Relaxed structures from a DFT study of In on Zr's site in HfZrO4 (P21)

They can include metastable forms and reference structures, such as a clean host or a free molecule. Learned potentials proposed many of the starting structures, and made any amorphous part.

A periodic cell (Hf16InO64Zr15, charge -1), relaxed in r2SCAN:
96
Lattice="-0.0046 0 10.5321 10.0993 0 5.2652 -0.0023 10.1551 5.266" pbc="T T T"
O 2.162 0.584 1.913
In 1.214 2.51 2.468
Zr 3.867 0.005 2.803
O 2.937 3.267 3.367
O 0.172 1.276 3.899
O 5.239 1.278 3.872
O 0.184 6.368 3.855
O 0.133 3.857 4.116
O 2.856 0.736 4.571
O 7.894 0.74 4.564
O 2.847 5.824 4.568
Hf 3.866 2.551 5.085
Hf 1.158 0.029 5.427
Hf 6.22 0.01 5.44
Hf 1.165 5.081 5.428
O 2.177 8.313 5.938
O 2.188 3.278 5.967
O 7.233 3.264 5.96
O 9.876 1.246 6.457
O 4.845 1.273 6.472
O 4.852 6.352 6.46
O 4.861 3.815 6.667
O 2.145 0.709 7.188
O 7.196 0.7 7.196
O 2.147 5.779 7.198
O 7.205 5.779 7.193
Zr 6.227 2.548 7.732
Zr 1.178 2.556 7.741
Zr 1.184 7.632 7.728
Zr 6.233 7.62 7.733
Zr 3.861 0.019 8.062
Zr 8.926 0.026 8.063
Zr 3.858 5.088 8.064
Zr 8.935 5.075 8.058
O 2.904 3.241 8.592
O 7.928 3.241 8.606
O 2.904 8.301 8.601
O 7.939 8.329 8.602
O 0.177 1.281 9.138
O 5.229 1.273 9.131
O 5.228 6.35 9.122
O 0.175 6.357 9.126
O 0.204 3.819 9.322
O 5.241 3.817 9.336
O 0.196 8.894 9.326
O 5.245 8.888 9.337
O 7.888 0.738 9.832
O 2.839 0.751 9.828
O 2.844 5.821 9.83
O 7.89 5.832 9.83
Hf 8.928 2.548 10.363
Hf 3.869 2.551 10.369
Hf 3.867 7.614 10.362
Hf 8.922 7.619 10.357
Hf 6.216 0.006 10.702
Hf 1.167 5.076 10.719
Hf 6.222 5.082 10.701
O 2.23 3.33 11.207
O 7.252 3.288 11.238
O 2.192 8.369 11.221
O 7.244 8.357 11.228
O 4.845 1.281 11.736
O 9.896 6.348 11.726
O 4.856 6.354 11.722
O 9.888 1.286 11.75
O 4.885 3.818 11.94
O 4.86 8.89 11.937
O 9.904 8.876 11.932
O 9.916 3.814 11.954
O 7.195 0.709 12.455
O 2.153 5.817 12.455
O 7.204 5.791 12.459
Zr 6.231 2.555 13.009
Zr 1.172 7.644 12.991
Zr 6.226 7.629 12.999
Zr 8.908 0.024 13.335
Zr 3.842 5.069 13.33
Zr 8.918 5.089 13.329
O 7.946 3.249 13.879
O 2.887 8.336 13.868
O 7.939 8.325 13.87
O 5.22 6.35 14.388
O 5.264 3.819 14.598
O 0.181 8.9 14.591
O 5.239 8.895 14.597
O 7.896 5.821 15.102
Hf 8.935 2.554 15.643
Hf 3.867 7.616 15.62
Hf 8.924 7.628 15.622
Hf 6.222 5.077 15.97
Hf 1.164 10.152 15.973
O 7.242 8.355 16.493
O 9.9 6.375 16.998
O 9.873 3.834 17.161
O 4.859 8.886 17.199
O 9.907 8.908 17.192

A periodic cell (Hf16InO64Zr15, charge +1), relaxed in r2SCAN:
96
Lattice="-0.0046 0 10.5321 10.0993 0 5.2652 -0.0023 10.1551 5.266" pbc="T T T"
O 2.117 0.594 1.925
In 0.944 2.391 2.544
Zr 3.845 0.011 2.8
O 5.231 1.278 3.902
O 0.198 6.359 3.859
O 0.098 1.198 3.96
O 0.178 3.819 4.122
O 2.799 0.872 4.512
O 2.847 5.784 4.493
O 7.899 0.746 4.561
Hf 3.944 2.458 5.247
Hf 1.153 0.022 5.443
Hf 1.178 5.095 5.431
O 7.202 3.239 5.937
O 2.236 3.297 5.902
O 2.182 8.307 5.944
O 4.882 1.241 6.511
O 9.825 1.226 6.452
O 4.849 6.322 6.462
O 4.875 3.778 6.722
O 7.19 0.667 7.208
O 2.201 0.767 7.165
O 7.196 5.749 7.182
O 2.17 5.785 7.183
Zr 1.184 7.633 7.736
Zr 6.232 7.607 7.746
Zr 6.291 2.535 7.754
Zr 1.183 2.558 7.753
Zr 3.863 5.094 8.087
Zr 8.935 5.081 8.068
O 7.997 3.215 8.588
O 2.886 8.34 8.623
O 7.933 8.324 8.616
O 2.867 3.279 8.729
O 0.185 1.289 9.136
O 5.24 1.262 9.142
O 0.172 6.349 9.146
O 5.228 6.345 9.141
O 5.308 3.805 9.317
O 0.194 8.864 9.345
O 5.231 8.889 9.342
O 0.228 3.812 9.354
O 7.855 0.736 9.849
O 2.844 0.774 9.842
O 2.829 5.848 9.823
O 7.922 5.812 9.819
Hf 4.017 2.513 10.322
Hf 8.921 2.533 10.406
Hf 3.853 7.636 10.363
Hf 8.941 7.613 10.365
Hf 6.255 5.093 10.703
Hf 1.109 5.169 10.706
Hf 6.251 10.128 10.699
O 7.27 3.289 11.246
O 7.258 8.347 11.235
O 2.212 8.432 11.243
O 2.416 3.404 11.415
O 9.902 6.343 11.74
O 4.867 6.38 11.731
O 4.851 1.273 11.759
O 9.905 1.285 11.778
O 4.954 3.856 11.91
O 4.868 8.89 11.947
O 9.909 8.863 11.941
O 9.941 3.809 11.974
O 2.168 5.906 12.388
O 7.196 0.727 12.471
O 7.216 5.808 12.453
O 2.751 3.353 12.909
Zr 6.219 2.549 13.016
Zr 6.237 7.646 13.003
Zr 1.169 7.661 13.005
Zr 3.894 5.207 13.231
Zr 8.906 0.017 13.345
Zr 8.909 5.096 13.333
Zr 8.884 10.118 13.345
Zr 3.856 10.139 13.356
O 7.897 3.285 13.903
O 2.89 8.331 13.887
O 7.936 8.308 13.894
O 5.263 6.35 14.396
O 4.987 3.799 14.581
O 0.182 8.9 14.6
O 5.233 8.883 14.617
O 7.893 5.801 15.118
Hf 8.928 2.553 15.626
Hf 3.87 7.594 15.64
Hf 8.907 7.626 15.639
Hf 6.201 5.053 15.966
Hf 1.171 10.144 15.979
Hf 6.222 10.13 15.997
O 7.24 8.354 16.519
O 9.885 6.388 17.017
O 9.916 3.838 17.145
O 4.847 8.868 17.218
O 9.909 8.913 17.2

A periodic cell (Hf16InO64Zr15, charge +1), relaxed in r2SCAN:
96
Lattice="-0.0046 0 10.5321 10.0993 0 5.2652 -0.0023 10.1551 5.266" pbc="T T T"
In 1.122 2.668 2.532
O 2.92 3.266 3.375
O 0.187 1.278 3.862
O 5.286 1.27 3.935
O 0.189 6.379 3.882
O 0.127 3.874 4.128
O 2.808 0.719 4.397
O 7.947 0.7 4.599
O 2.833 5.901 4.584
Hf 3.869 2.547 5.096
Hf 1.155 0.033 5.431
Hf 1.168 5.107 5.45
Hf 6.249 0.02 5.483
O 7.203 3.23 5.965
O 2.193 3.3 5.966
O 2.264 8.575 6.038
O 4.829 1.258 6.49
O 10.024 1.298 6.473
O 4.882 6.323 6.459
O 4.847 3.802 6.679
O 2.195 9.759 6.961
O 2.171 0.739 7.139
O 7.222 0.719 7.205
O 7.21 5.762 7.192
O 2.167 5.853 7.188
Zr 1.18 2.58 7.716
Zr 6.262 7.567 7.735
Zr 6.207 2.554 7.76
Zr 1.153 7.653 7.802
Zr 3.85 0.013 8.073
Zr 8.934 0.017 8.058
Zr 3.847 5.099 8.077
Zr 8.922 5.103 8.084
Zr 4.021 10.047 8.17
O 2.877 3.269 8.615
O 7.918 3.254 8.612
O 2.981 8.156 8.64
O 7.943 8.311 8.595
O 0.12 1.301 9.065
O 5.242 6.334 9.146
O 0.194 6.362 9.145
O 5.199 1.261 9.169
O 0.192 3.816 9.325
O 5.235 3.803 9.342
O 0.215 8.898 9.323
O 5.277 8.881 9.348
O 7.888 0.73 9.836
O 2.767 0.794 9.835
O 7.89 5.827 9.848
O 2.862 5.759 9.882
Hf 3.842 2.56 10.38
Hf 8.904 2.55 10.363
Hf 3.871 7.567 10.406
Hf 8.907 7.614 10.367
Hf 1.013 0.074 10.517
Hf 6.207 0.019 10.711
Hf 1.153 5.059 10.725
Hf 6.217 5.065 10.705
O 7.228 8.348 11.232
O 2.181 3.266 11.258
O 7.228 3.258 11.252
O 2.214 8.381 11.251
O 9.88 1.285 11.72
O 4.746 1.245 11.803
O 4.865 6.329 11.758
O 9.918 6.378 11.754
O 4.86 3.808 11.942
O 9.879 8.89 11.867
O 9.906 3.828 11.956
O 4.863 8.882 11.957
O 7.143 0.715 12.469
O 2.144 5.797 12.473
O 7.212 5.778 12.461
Zr 6.201 2.569 13.02
Zr 1.181 7.633 12.984
Zr 6.259 7.62 12.986
Zr 8.859 0.009 13.28
Zr 3.836 5.066 13.34
Zr 8.917 5.093 13.34
O 7.914 3.259 13.903
O 7.977 8.316 13.86
O 2.86 8.362 13.964
O 5.236 6.351 14.403
O 0.165 8.893 14.545
O 5.228 3.817 14.608
O 5.282 8.889 14.583
O 7.904 5.82 15.117
Hf 8.909 2.57 15.638
Hf 4.012 7.584 15.586
Hf 8.921 7.625 15.636
Hf 6.239 5.038 15.975
O 7.258 8.375 16.501
O 9.912 6.388 17.013
O 9.808 3.867 17.15
O 4.886 8.838 17.186
O 9.919 8.914 17.177

A periodic cell (Hf32InO128Zr31, charge -1), relaxed in r2SCAN:
192
Lattice="10.1016 -10.1551 -0.0009 -10.1016 -10.1551 0.0009 -10.097 0 -10.5312" pbc="T T T"
Hf -13.969 -15.233 -10.357
Hf -19.026 -10.156 -10.356
Hf -3.872 -10.151 -10.359
Hf -13.977 -10.148 -10.358
Hf -8.924 -10.144 -10.36
Hf -13.975 -5.071 -10.357
Hf -8.921 -5.072 -10.357
Hf -8.924 -15.234 -10.349
O -7.857 -16.977 -9.862
O -7.909 -1.837 -9.854
O -12.944 -11.95 -9.832
O -2.85 -11.956 -9.836
O -7.893 -11.936 -9.835
O -12.939 -6.87 -9.827
O -7.895 -6.875 -9.83
O -2.862 -6.887 -9.841
O -5.237 -13.952 -9.34
O -10.29 -13.936 -9.329
O -15.344 -8.874 -9.329
O -10.293 -8.872 -9.327
O -5.248 -8.88 -9.334
O -0.221 -8.913 -9.348
O -10.292 -3.807 -9.331
O -5.241 -3.805 -9.332
O -10.319 -16.474 -9.171
O -5.204 -16.489 -9.124
O -15.327 -11.424 -9.13
O -10.28 -11.407 -9.129
O -5.231 -11.418 -9.123
O -0.186 -11.435 -9.13
O -10.275 -6.34 -9.123
O -5.232 -6.341 -9.126
O -7.929 -19.72 -8.621
O -12.99 -14.528 -8.608
O -7.935 -14.492 -8.61
O -2.885 -14.52 -8.606
O -2.9 -9.455 -8.603
O -12.991 -9.445 -8.607
O -7.942 -9.442 -8.606
O -7.941 -4.377 -8.603
In -8.884 -17.797 -8.066
Zr -13.96 -12.688 -8.063
Zr -8.915 -12.671 -8.065
Zr -3.864 -12.682 -8.062
Zr -13.966 -7.601 -8.057
Zr -8.913 -7.601 -8.062
Zr -3.862 -7.608 -8.065
Zr -8.91 -2.523 -8.069
Zr -11.26 -15.235 -7.738
Zr -6.247 -15.235 -7.728
Zr -16.331 -10.152 -7.726
Zr -11.282 -10.137 -7.73
Zr -6.231 -10.139 -7.732
Zr -1.167 -10.127 -7.734
Zr -11.278 -5.063 -7.733
Zr -6.229 -5.066 -7.731
O -7.157 -17.036 -7.156
O -12.255 -11.976 -7.19
O -7.205 -11.972 -7.185
O -2.154 -11.985 -7.19
O -12.247 -6.906 -7.189
O -7.203 -6.908 -7.189
O -2.168 -6.911 -7.188
O -7.191 -1.856 -7.191
O -4.869 -13.955 -6.667
O -9.915 -13.939 -6.672
O -14.956 -8.878 -6.661
O -9.915 -8.874 -6.667
O -4.87 -8.878 -6.666
O -9.914 -3.799 -6.671
O -4.866 -3.805 -6.671
O 0.177 -8.88 -6.629
O -4.825 -16.492 -6.457
O -14.945 -11.425 -6.457
O -9.905 -11.407 -6.462
O -4.852 -11.414 -6.464
O 0.204 -11.417 -6.469
O -9.9 -6.336 -6.464
O -4.854 -6.338 -6.462
O -9.964 -16.45 -6.407
O -7.254 -14.473 -5.956
O -2.196 -14.487 -5.967
O -12.299 -9.407 -5.962
O -7.252 -9.407 -5.963
O -2.204 -9.414 -5.966
O 2.865 -9.42 -5.957
O -7.247 -4.34 -5.962
O -2.206 -4.32 -5.965
Hf -6.226 -17.761 -5.442
Hf -11.274 -12.687 -5.438
Hf -6.223 -12.686 -5.436
Hf -1.169 -12.682 -5.443
Hf -11.27 -7.607 -5.434
Hf -6.222 -7.608 -5.434
Hf -1.166 -7.604 -5.431
Hf -6.222 -2.536 -5.434
Hf -8.931 -15.228 -5.096
Hf -3.874 -15.222 -5.094
Hf -13.979 -10.146 -5.093
Hf -8.927 -10.146 -5.092
Hf -3.874 -10.148 -5.095
Hf 1.169 -10.132 -5.103
Hf -8.926 -5.069 -5.096
Hf -3.872 -5.07 -5.096
O -2.841 -17.024 -4.562
O 2.205 -11.951 -4.57
O -7.899 -11.945 -4.564
O -2.846 -11.95 -4.567
O -7.9 -6.87 -4.57
O -2.852 -6.865 -4.558
O 2.199 -6.873 -4.554
O -2.846 -1.792 -4.563
O -5.244 -13.951 -4.065
O -0.194 -13.95 -4.072
O -10.296 -8.874 -4.065
O -5.245 -8.874 -4.066
O 4.863 -8.879 -4.058
O -5.242 -3.797 -4.065
O -0.196 -3.796 -4.065
O -0.2 -8.872 -4.047
O -5.226 -16.49 -3.858
O -0.179 -16.49 -3.868
O -10.281 -11.414 -3.86
O -5.229 -11.415 -3.86
O -0.183 -11.412 -3.866
O 4.871 -11.416 -3.861
O -5.232 -6.338 -3.862
O -0.178 -6.338 -3.831
O -2.89 -19.598 -3.343
O -7.942 -14.519 -3.329
O -2.891 -14.518 -3.342
O 2.158 -14.518 -3.348
O -7.942 -9.445 -3.342
O -2.895 -9.445 -3.34
O 2.156 -9.443 -3.34
O -2.891 -4.366 -3.338
Zr -3.862 -17.757 -2.795
Zr -8.917 -12.68 -2.797
Zr -3.865 -12.679 -2.798
Zr 1.184 -12.676 -2.804
Zr -8.916 -7.599 -2.797
Zr -3.868 -7.6 -2.797
Zr 1.186 -7.601 -2.791
Zr -3.865 -2.524 -2.797
Zr -6.232 -15.219 -2.466
Zr -1.18 -15.218 -2.468
Zr -11.284 -10.139 -2.461
Zr -6.232 -10.139 -2.464
Zr -1.182 -10.138 -2.465
Zr 3.868 -10.138 -2.469
Zr -6.234 -5.061 -2.466
Zr -1.182 -5.063 -2.461
O -2.153 -17.056 -1.923
O -7.202 -11.985 -1.926
O -2.155 -11.981 -1.926
O 2.893 -11.98 -1.928
O -7.195 -6.909 -1.943
O -2.157 -6.906 -1.918
O 2.898 -6.904 -1.919
O -2.156 -1.829 -1.921
O -4.865 -13.957 -1.405
O 0.177 -13.95 -1.41
O -9.919 -8.875 -1.407
O -4.861 -8.883 -1.406
O 0.182 -8.878 -1.395
O 5.232 -8.876 -1.403
O -4.865 -3.799 -1.405
O 0.185 -3.802 -1.401
O -4.854 -16.494 -1.198
O 0.206 -16.489 -1.22
O -9.909 -11.42 -1.202
O -4.853 -11.416 -1.197
O 0.199 -11.412 -1.2
O 5.246 -11.415 -1.2
O -4.852 -6.334 -1.199
O 0.197 -6.338 -1.188
O -2.201 -14.486 -0.7
O 2.849 -14.477 -0.712
O -7.254 -9.405 -0.707
O -2.201 -9.41 -0.696
O 2.848 -9.406 -0.7
O 7.893 -9.415 -0.705
O -2.199 -4.334 -0.695
O 2.855 -4.342 -0.696
Hf -1.158 -17.758 -0.158
Hf -6.221 -12.695 -0.171
Hf -1.17 -12.686 -0.171
Hf 3.877 -12.689 -0.171
Hf -6.225 -7.605 -0.167
Hf -1.173 -7.609 -0.165
Hf 3.881 -7.609 -0.169
Hf -1.173 -2.534 -0.165

A periodic cell (Hf32InO128Zr31, charge +1), relaxed in r2SCAN:
192
Lattice="10.1016 -10.1551 -0.0009 -10.1016 -10.1551 0.0009 -10.097 0 -10.5312" pbc="T T T"
Hf -13.949 -15.265 -10.368
Hf -8.936 -15.225 -10.361
Hf -3.87 -10.15 -10.365
Hf -8.924 -10.137 -10.37
Hf -13.983 -5.073 -10.361
Hf -8.92 -5.06 -10.362
Hf -13.965 -10.137 -10.348
O -2.88 -6.904 -9.854
O -7.898 -17.022 -9.833
O -2.872 -11.964 -9.843
O -12.932 -11.947 -9.846
O -7.889 -11.93 -9.835
O -12.952 -6.885 -9.827
O -7.885 -6.842 -9.83
O -7.827 -1.575 -9.76
O -5.207 -3.829 -9.353
O -10.168 -19.012 -9.343
O -5.243 -13.953 -9.333
O -10.284 -13.918 -9.333
O -15.43 -8.912 -9.274
O -10.298 -8.863 -9.338
O -5.24 -8.883 -9.339
O -10.27 -3.779 -9.321
O -10.378 -16.435 -9.197
O -15.297 -11.473 -9.15
O -0.215 -11.42 -9.203
O -5.216 -16.495 -9.133
O -10.273 -11.393 -9.137
O -5.228 -11.415 -9.125
O -10.275 -6.324 -9.131
O -5.233 -6.345 -9.123
O -18.001 -10.549 -8.847
O -12.979 -14.543 -8.621
O -7.953 -14.516 -8.609
O -2.886 -14.522 -8.612
O -13.019 -9.449 -8.603
O -7.935 -9.427 -8.624
O -2.86 -9.432 -8.626
O -7.92 -4.297 -8.633
Zr -13.912 -12.736 -8.073
Zr -8.915 -12.666 -8.072
Zr -3.866 -12.681 -8.065
Zr -13.972 -7.595 -8.061
Zr -8.912 -7.593 -8.068
Zr -3.869 -7.604 -8.061
In -8.975 -17.63 -8.018
Zr -8.944 -2.503 -8.008
Zr -1.17 -10.135 -7.756
Zr -11.266 -15.202 -7.725
Zr -6.251 -15.227 -7.738
Zr -11.277 -10.131 -7.738
Zr -6.233 -10.14 -7.738
Zr -11.281 -5.06 -7.739
Zr -6.238 -5.054 -7.736
Zr -16.173 -10.262 -7.644
O -7.163 -17.058 -7.184
O -12.24 -11.983 -7.2
O -7.205 -11.972 -7.184
O -2.135 -11.983 -7.204
O -12.261 -6.9 -7.194
O -7.208 -6.895 -7.192
O -2.166 -6.9 -7.195
O -7.114 -1.998 -7.178
O -4.868 -13.96 -6.672
O -9.909 -13.93 -6.666
O -9.915 -8.866 -6.683
O -4.865 -8.881 -6.668
O 0.195 -8.879 -6.68
O -9.905 -3.786 -6.668
O -4.852 -3.816 -6.669
O -14.92 -8.888 -6.623
O -4.848 -16.499 -6.466
O -14.915 -11.431 -6.465
O -9.898 -11.398 -6.472
O -4.847 -11.417 -6.464
O 0.214 -11.412 -6.485
O -9.907 -6.326 -6.47
O -4.852 -6.344 -6.465
O -9.972 -16.437 -6.41
O 2.817 -9.447 -6.144
O -7.253 -14.476 -5.963
O -2.195 -14.479 -5.97
O -12.285 -9.414 -5.962
O -7.251 -9.401 -5.968
O -2.192 -9.42 -5.976
O -2.211 -4.305 -5.972
O -7.233 -4.393 -5.94
Hf -6.231 -17.762 -5.464
Hf -11.265 -12.679 -5.44
Hf -6.219 -12.687 -5.441
Hf -1.175 -12.683 -5.442
Hf -11.273 -7.602 -5.445
Hf -6.221 -7.603 -5.439
Hf -1.185 -7.609 -5.437
Hf -6.232 -2.585 -5.41
Hf -8.929 -15.22 -5.097
Hf -3.877 -15.222 -5.106
Hf -13.957 -10.132 -5.073
Hf -8.924 -10.139 -5.103
Hf -3.884 -10.136 -5.102
Hf 1.166 -10.129 -5.106
Hf -8.93 -5.076 -5.091
Hf -3.868 -5.081 -5.095
O -2.852 -17.024 -4.568
O -2.85 -11.942 -4.582
O 2.203 -11.941 -4.585
O -7.906 -6.877 -4.566
O -2.853 -6.877 -4.56
O 2.199 -6.877 -4.579
O -2.83 -1.768 -4.554
O -7.884 -11.94 -4.545
O -5.242 -13.949 -4.068
O -0.196 -13.945 -4.071
O -10.299 -8.874 -4.089
O -5.255 -8.873 -4.059
O -0.2 -8.871 -4.072
O 4.833 -8.881 -4.072
O -5.233 -3.819 -4.057
O -0.189 -3.792 -4.066
O -5.246 -16.486 -3.877
O -0.188 -16.488 -3.873
O -10.275 -11.418 -3.877
O -5.238 -11.408 -3.854
O -0.179 -11.402 -3.888
O 4.878 -11.424 -3.874
O -5.234 -6.346 -3.86
O -0.174 -6.336 -3.84
O -2.893 -14.515 -3.353
O 2.182 -9.425 -3.406
O -2.913 -19.572 -3.34
O -7.941 -14.513 -3.338
O 2.159 -14.513 -3.347
O -7.951 -9.445 -3.331
O -2.902 -9.445 -3.344
O -2.882 -4.366 -3.345
Zr -3.888 -17.731 -2.806
Zr -8.911 -12.686 -2.814
Zr -3.84 -12.667 -2.835
Zr 1.187 -12.672 -2.81
Zr -8.912 -7.583 -2.82
Zr -3.875 -7.603 -2.789
Zr 1.184 -7.595 -2.804
Zr -3.873 -2.539 -2.8
Zr -6.243 -15.218 -2.48
Zr -1.179 -15.208 -2.473
Zr -11.326 -10.155 -2.522
Zr -6.245 -10.133 -2.461
Zr -1.182 -10.133 -2.475
Zr 3.872 -10.14 -2.478
Zr -6.234 -5.065 -2.46
Zr -1.179 -5.066 -2.464
O -2.178 -17.039 -1.914
O -2.137 -11.985 -1.946
O 2.896 -11.978 -1.934
O -7.208 -6.896 -1.923
O -2.161 -6.905 -1.923
O 2.886 -6.878 -1.921
O -2.171 -1.829 -1.927
O -7.234 -11.952 -1.835
O -9.981 -8.858 -1.469
O -4.856 -13.94 -1.41
O 0.184 -13.949 -1.411
O -4.893 -8.886 -1.374
O 0.18 -8.873 -1.415
O 5.239 -8.87 -1.41
O -4.867 -3.8 -1.399
O 0.184 -3.794 -1.399
O -9.931 -11.431 -1.253
O -4.872 -16.479 -1.21
O 0.2 -16.493 -1.227
O -4.815 -11.413 -1.22
O 0.206 -11.406 -1.214
O 5.242 -11.408 -1.206
O -4.856 -6.338 -1.199
O 0.198 -6.333 -1.193
O -2.197 -14.483 -0.705
O 2.847 -14.484 -0.7
O -7.319 -9.36 -0.681
O -2.207 -9.409 -0.703
O 2.841 -9.389 -0.728
O 7.928 -9.433 -0.692
O -2.197 -4.344 -0.69
O 2.846 -4.262 -0.698
Hf -1.184 -17.736 -0.178
Hf -6.079 -12.719 -0.218
Hf -1.156 -12.677 -0.182
Hf 3.877 -12.688 -0.172
Hf -6.24 -7.593 -0.157
Hf -1.174 -7.601 -0.177
Hf 3.877 -7.608 -0.167
Hf -1.202 -2.545 -0.166
Hf -9.081 -10.088 -0.027

A periodic cell (Hf16InO64Zr15, charge +1), relaxed in HSE06:
96
Lattice="-0.0046 0 10.5321 10.0993 0 5.2652 -0.0023 10.1551 5.266" pbc="T T T"
In 1.107 2.679 2.537
O 2.895 3.296 3.388
O 0.182 1.277 3.849
O 5.284 1.265 3.92
O 0.185 6.38 3.867
O 0.109 3.877 4.123
O 2.82 0.722 4.392
O 7.953 0.697 4.586
O 2.841 5.893 4.573
Hf 3.862 2.536 5.094
Hf 1.163 0.028 5.433
Hf 6.253 0.015 5.484
Hf 1.171 5.102 5.452
O 7.197 3.232 5.976
O 2.184 3.297 5.978
O 2.27 8.586 6.077
O 4.843 1.256 6.497
O 10.027 1.295 6.469
O 4.891 6.321 6.465
O 4.85 3.802 6.693
O 2.223 9.748 6.933
O 2.19 0.754 7.14
O 7.245 0.735 7.2
O 7.229 5.784 7.187
O 2.188 5.873 7.183
Zr 1.178 2.574 7.716
Zr 6.263 7.562 7.735
Zr 6.205 2.549 7.76
Zr 1.149 7.646 7.806
Zr 3.852 0.005 8.071
Zr 8.938 0.011 8.054
Zr 3.85 5.095 8.078
Zr 8.922 5.103 8.086
Zr 4.025 10.036 8.173
O 2.853 3.288 8.615
O 7.895 3.269 8.617
O 7.925 8.328 8.595
O 2.955 8.174 8.652
O 0.118 1.298 9.05
O 5.238 6.332 9.13
O 0.192 6.36 9.131
O 5.2 1.256 9.154
O 0.176 3.815 9.324
O 5.222 3.802 9.334
O 0.209 8.898 9.313
O 5.265 8.879 9.344
O 7.902 0.721 9.828
O 2.775 0.795 9.819
O 7.894 5.827 9.835
O 2.871 5.751 9.873
Hf 8.895 2.544 10.362
Hf 3.84 2.555 10.375
Hf 3.866 7.562 10.408
Hf 8.906 7.613 10.368
Hf 1.016 0.07 10.51
Hf 6.213 0.012 10.711
Hf 1.158 5.055 10.726
Hf 6.219 5.06 10.704
O 7.22 8.342 11.241
O 2.175 3.254 11.269
O 7.218 3.254 11.262
O 2.207 8.381 11.263
O 9.893 1.286 11.724
O 4.753 1.238 11.809
O 4.88 6.326 11.763
O 9.931 6.38 11.759
O 9.884 8.891 11.88
O 4.859 3.802 11.957
O 9.911 3.828 11.969
O 4.866 8.879 11.972
O 7.164 0.729 12.466
O 2.168 5.818 12.467
O 7.234 5.796 12.457
Zr 6.2 2.561 13.018
Zr 1.18 7.63 12.983
Zr 6.26 7.614 12.987
Zr 8.861 0.002 13.279
Zr 3.838 5.063 13.341
Zr 8.915 5.087 13.341
O 7.893 3.275 13.901
O 7.958 8.332 13.862
O 2.844 8.378 13.963
O 5.235 6.349 14.395
O 0.156 8.891 14.537
O 5.214 3.812 14.602
O 5.269 8.886 14.58
O 7.912 5.816 15.105
Hf 8.901 2.563 15.638
Hf 4.004 7.579 15.586
Hf 8.918 7.622 15.634
Hf 6.241 5.036 15.976
O 7.252 8.369 16.508
O 9.923 6.386 17.02
O 9.808 3.87 17.166
O 4.896 8.833 17.203
O 9.918 8.912 17.187

A periodic cell (Hf16InO64Zr15, charge -1), relaxed in HSE06:
96
Lattice="-0.0046 0 10.5321 10.0993 0 5.2652 -0.0023 10.1551 5.266" pbc="T T T"
O 2.185 0.598 1.91
In 1.209 2.504 2.464
O 2.923 3.284 3.372
O 0.179 6.37 3.843
O 0.165 1.273 3.892
O 5.236 1.278 3.857
O 0.12 3.863 4.115
O 2.868 0.731 4.562
O 7.901 0.735 4.556
O 2.856 5.817 4.562
Hf 3.865 2.545 5.088
Hf 1.167 0.023 5.428
Hf 6.222 0.004 5.437
Hf 1.167 5.079 5.431
O 2.169 8.31 5.948
O 2.179 3.272 5.974
O 7.223 3.261 5.968
O 9.879 1.238 6.46
O 4.855 1.27 6.479
O 4.861 6.351 6.469
O 4.865 3.817 6.679
O 2.162 0.723 7.189
O 7.211 0.714 7.193
O 2.164 5.791 7.199
O 7.219 5.792 7.192
Zr 6.225 2.543 7.732
Zr 1.179 2.553 7.741
Zr 1.182 7.622 7.728
Zr 6.233 7.615 7.732
Zr 3.86 0.014 8.062
Zr 8.926 0.02 8.059
Zr 3.857 5.084 8.065
Zr 8.932 5.07 8.06
Zr 3.866 10.152 8.071
O 2.887 3.255 8.594
O 7.906 3.255 8.606
O 2.885 8.312 8.598
O 7.921 8.342 8.6
O 0.174 1.283 9.122
O 5.227 1.272 9.117
O 0.17 6.358 9.113
O 5.223 6.351 9.11
O 0.194 3.819 9.316
O 5.233 3.817 9.329
O 0.186 8.894 9.319
O 5.237 8.884 9.329
O 2.85 0.745 9.819
O 7.902 0.732 9.823
O 2.856 5.816 9.823
O 7.899 5.83 9.821
Hf 3.868 2.547 10.367
Hf 8.922 2.551 10.363
Hf 3.863 7.615 10.364
Hf 8.916 7.618 10.358
Hf 6.22 0.003 10.699
Hf 1.17 5.074 10.719
Hf 6.229 5.082 10.702
O 2.225 3.325 11.213
O 7.241 3.284 11.247
O 2.183 8.363 11.23
O 7.233 8.352 11.236
O 4.856 1.278 11.743
O 9.903 6.347 11.733
O 4.865 6.354 11.727
O 9.898 1.284 11.756
O 9.909 8.875 11.944
O 4.888 3.819 11.952
O 9.92 3.815 11.969
O 4.865 8.89 11.952
O 7.213 0.722 12.454
O 2.173 5.829 12.456
O 7.223 5.803 12.459
Zr 6.233 2.552 13.008
Zr 1.174 7.64 12.989
Zr 6.228 7.62 12.997
Zr 8.909 0.018 13.338
Zr 3.847 5.069 13.332
Zr 8.916 5.086 13.331
O 7.929 3.261 13.88
O 2.87 8.348 13.87
O 7.921 8.338 13.871
O 5.218 6.353 14.376
O 5.253 3.816 14.593
O 0.173 8.897 14.582
O 5.231 8.892 14.588
O 7.904 5.816 15.095
Hf 8.933 2.55 15.646
Hf 3.866 7.611 15.62
Hf 8.919 7.623 15.621
Hf 6.224 5.077 15.968
Hf 1.165 10.152 15.972
O 7.233 8.351 16.501
O 9.907 6.374 17.008
O 9.871 3.841 17.171
O 4.865 8.886 17.209
O 9.908 8.909 17.202
